Relaxed structures: Al0.1875Ga0.8125As/Al0.25Ga0.75As0.8125Sb0.1875 on GaAs(001)

Each layer is strained to the substrate's lattice, and an alloy is one quasirandom cell.

A superlattice of the two layers (Al11As43Ga37Sb5), relaxed in r2SCAN:
96
Lattice="7.9917 0 0 0 7.9917 0 0 0 34.4418" pbc="T T T"
Ga 3.997 4.001 0.652
Ga 7.982 4.081 0.73
Ga 3.966 7.984 0.684
Al 0.016 7.89 0.779
As 2.014 4.015 2.107
As 5.969 4.018 2.111
As 5.964 7.97 2.113
As 2.016 7.971 2.156
Ga 1.999 2.009 3.521
Ga 5.987 1.998 3.506
Ga 2.021 5.981 3.561
Ga 5.957 5.993 3.55
As 3.996 2.002 4.939
As 7.986 2 4.93
As 7.983 5.991 4.938
As 3.993 5.989 4.989
Al 7.989 0.001 6.343
Al 7.987 3.994 6.346
Ga 3.994 0.01 6.371
Ga 3.996 3.984 6.375
As 1.988 0.004 7.769
As 5.999 0.004 7.77
As 1.989 3.992 7.769
As 5.998 3.992 7.769
Ga 1.997 2 9.186
Ga 5.992 2.002 9.184
Ga 1.999 5.993 9.183
Ga 5.991 5.99 9.18
As 3.997 2.002 10.596
As 7.988 2 10.594
As 3.998 5.992 10.596
As 7.988 5.994 10.595
Ga 4.004 0.002 12.003
Al 7.979 0.005 11.997
Ga 0.001 3.994 12.007
Ga 3.994 3.996 12.014
As 1.992 0.007 13.383
As 5.996 0.008 13.428
As 1.995 3.995 13.429
As 5.996 3.992 13.426
Ga 2.002 1.975 14.823
Ga 1.988 6.022 14.806
Ga 6 5.992 14.832
Ga 5.991 2.004 14.856
As 3.982 6.014 16.207
As 0.018 1.98 16.26
As 3.982 1.988 16.261
As 0.012 6.016 16.251
Al 0.107 4.001 17.627
Ga 3.917 4.031 17.611
Ga 4.009 7.966 17.677
Al 7.985 7.991 17.707
As 2.02 4.027 19.132
Sb 5.985 4.012 19.138
As 2.016 7.978 19.086
As 5.98 7.968 19.142
Al 2.097 1.981 20.476
Ga 5.888 1.908 20.614
Ga 2.01 6.033 20.576
Ga 5.99 6.073 20.691
Sb 0.034 1.965 22.048
As 3.945 1.958 22.061
As 0.04 6.046 22.057
As 3.964 6.029 22.063
Ga 3.916 3.996 23.431
Ga 0.099 4.092 23.498
Ga 3.978 7.986 23.543
Al 0.008 7.904 23.628
As 2.023 4.011 24.98
Sb 5.986 4.009 24.981
As 2.014 7.98 24.99
As 5.973 7.973 25.003
Ga 2.005 1.983 26.395
Ga 2.018 6.011 26.41
Ga 5.995 1.913 26.496
Ga 5.978 6.073 26.519
As 0.039 1.959 27.87
As 3.966 1.964 27.875
As 0.037 6.028 27.869
As 3.963 6.026 27.872
Al 0.104 3.994 29.225
Ga 3.924 4.012 29.224
Al 0.025 7.988 29.347
Ga 3.97 7.972 29.336
As 2.017 4.014 30.735
Sb 5.991 4.001 30.749
As 5.981 7.965 30.747
As 2.007 7.977 30.781
Al 2.094 2.01 32.133
Ga 5.894 1.896 32.224
Ga 2.004 5.989 32.22
Ga 5.989 6.071 32.296
Sb 0.016 1.977 33.686
As 3.966 1.98 33.689
As 0.017 6.012 33.685
As 3.978 6.008 33.682
